Relaxed structures: I4/mmm In(110) on Pnma HfSi(210)

10 cells of In(110) on 2 of HfSi(210), with [2-2-1] along [1-20]; the film is strained by −0.9% and −2.9% in the plane and +4.3% along its normal. The learned potential PET-MAD placed the film on the substrate, for up to three pairs of terminations. DFT then relaxed up to 6 Å on each side of the interface, with the rest of the substrate held and the rest of the film rigid, and the same atoms of each slab alone.

The interface (Hf40In50Si40), relaxed in r2SCAN+rVV10:
130
Lattice="0 10.1757 0 -10.4362 0 0 0 0 36" pbc="T T F"
Si -9.69 1.975 6.531
Si -4.472 1.975 6.531
Si -8.575 7.062 6.532
Si -3.357 7.062 6.532
Hf -8.46 4.423 6.949
Hf -3.241 4.423 6.949
Hf -9.805 9.511 6.946
Hf -4.587 9.511 6.946
Si -5.897 3.779 7.275
Si -0.679 3.779 7.275
Si -7.149 8.866 7.273
Si -1.931 8.866 7.273
Hf -7.164 1.397 7.411
Hf -1.946 1.397 7.411
Hf -5.886 6.487 7.412
Hf -0.667 6.487 7.412
Si -9.764 4.719 9.209
Si -4.546 4.719 9.209
Si -8.503 9.806 9.208
Si -3.285 9.806 9.208
Hf -9.794 2.029 9.334
Hf -4.576 2.029 9.334
Hf -8.47 7.115 9.335
Hf -3.252 7.115 9.335
Hf -5.852 9.172 9.849
Hf -0.634 9.172 9.849
Hf -7.197 4.082 9.851
Hf -1.978 4.082 9.851
Si -7.104 1.397 10.05
Si -1.886 1.397 10.05
Si -5.942 6.486 10.051
Si -0.724 6.486 10.051
Si -8.554 2.333 11.722
Si -3.335 2.333 11.722
Si -9.71 7.421 11.722
Si -4.492 7.421 11.722
Hf -9.782 4.73 11.883
Hf -4.564 4.73 11.883
Hf -8.481 9.818 11.883
Hf -3.263 9.818 11.883
Hf -5.872 1.721 12.393
Hf -0.654 1.721 12.393
Hf -7.173 6.809 12.393
Hf -1.955 6.809 12.393
Si -7.101 4.119 12.554
Si -1.883 4.119 12.554
Si -5.944 9.207 12.554
Si -0.726 9.207 12.554
Si -9.71 0.005 14.247
Si -4.493 0.003 14.252
Si -8.55 5.091 14.25
Si -3.333 5.091 14.252
Hf -8.472 2.405 14.426
Hf -3.245 2.4 14.426
Hf -9.79 7.49 14.422
Hf -4.583 7.49 14.416
Hf -5.867 4.471 14.904
Hf -0.653 4.479 14.941
Hf -7.173 9.559 14.937
Hf -1.958 9.567 14.913
Si -5.905 1.784 15.067
Si -0.692 1.788 15.101
Si -7.14 6.872 15.087
Si -1.917 6.878 15.072
Hf -9.751 0.045 16.912
Hf -4.564 0.076 16.93
Si -4.532 2.744 16.899
Si -9.76 2.754 16.922
Hf -8.478 5.139 16.926
Hf -3.273 5.158 16.925
Si -8.512 7.817 16.942
Si -3.309 7.864 16.868
Hf -7.204 2.11 17.339
Hf -1.981 2.123 17.424
Hf -5.838 7.228 17.378
Hf -0.651 7.168 17.361
Si -5.928 4.574 17.619
Si -1.84 9.621 17.632
Si -0.762 4.523 17.744
Si -7.096 9.612 17.71
In -3.267 6.982 19.624
In -9.014 1.28 19.683
In -5.752 1.112 19.844
In -4.074 3.851 19.773
In -7.5 4.001 19.802
In -9.667 5.957 19.767
In -0.007 8.875 19.762
In -2.929 0.325 19.963
In -1.091 2.974 20.217
In -6.528 7.818 20.171
In -2.4 5.051 22.218
In -7.415 10.071 22.205
In -9.689 4.093 22.345
In -5.49 5.848 22.285
In -1.398 7.998 22.274
In -4.401 8.943 22.277
In -0.157 0.818 22.354
In -6.605 2.92 22.423
In -8.64 7.146 22.408
In -3.419 1.984 22.466
In -5.532 0.918 24.691
In -8.663 1.936 24.691
In -1.358 2.954 24.691
In -4.489 3.971 24.691
In -7.62 4.989 24.691
In -0.314 6.006 24.691
In -3.445 7.024 24.691
In -6.576 8.041 24.691
In -9.707 9.059 24.691
In -2.401 10.077 24.691
In -0.317 0.911 27.087
In -3.447 1.928 27.087
In -6.578 2.946 27.087
In -9.709 3.963 27.087
In -2.404 4.981 27.087
In -5.535 5.998 27.087
In -8.665 7.016 27.087
In -1.36 8.034 27.087
In -4.491 9.051 27.087
In -7.622 10.069 27.087
In -5.535 0.913 29.496
In -8.665 1.93 29.496
In -1.36 2.948 29.496
In -4.491 3.966 29.496
In -7.622 4.983 29.496
In -0.316 6.001 29.496
In -3.447 7.018 29.496
In -6.578 8.036 29.496
In -9.709 9.053 29.496
In -2.404 10.071 29.496

The strained slab of I4/mmm In(110) alone (In50), relaxed in r2SCAN+rVV10:
50
Lattice="0 10.1757 0 -10.4362 0 0 0 0 23.04" pbc="T T F"
In -5.58 0.873 6.781
In -8.709 1.892 6.784
In -1.393 2.905 6.784
In -4.522 3.921 6.783
In -7.656 4.944 6.784
In -0.352 5.959 6.787
In -3.485 6.974 6.784
In -6.614 7.995 6.785
In -9.748 9.012 6.784
In -2.445 10.027 6.785
In -0.346 0.876 9.19
In -3.476 1.892 9.187
In -6.607 2.913 9.187
In -9.736 3.932 9.19
In -2.432 4.945 9.189
In -5.563 5.964 9.188
In -8.694 6.985 9.19
In -1.391 7.999 9.189
In -4.521 9.017 9.189
In -7.651 10.037 9.187
In -5.54 0.892 11.526
In -8.671 1.909 11.526
In -1.365 2.927 11.526
In -4.496 3.944 11.526
In -7.627 4.962 11.526
In -0.322 5.98 11.526
In -3.453 6.997 11.526
In -6.583 8.015 11.526
In -9.714 9.032 11.526
In -2.409 10.05 11.526
In -0.324 0.884 13.922
In -3.455 1.901 13.922
In -6.586 2.919 13.922
In -9.717 3.937 13.922
In -2.411 4.954 13.922
In -5.542 5.972 13.922
In -8.673 6.989 13.922
In -1.368 8.007 13.922
In -4.499 9.024 13.922
In -7.63 10.042 13.922
In -5.542 0.886 16.331
In -8.673 1.904 16.331
In -1.368 2.921 16.331
In -4.499 3.939 16.331
In -7.629 4.956 16.331
In -0.324 5.974 16.331
In -3.455 6.992 16.331
In -6.586 8.009 16.331
In -9.717 9.027 16.331
In -2.411 10.044 16.331
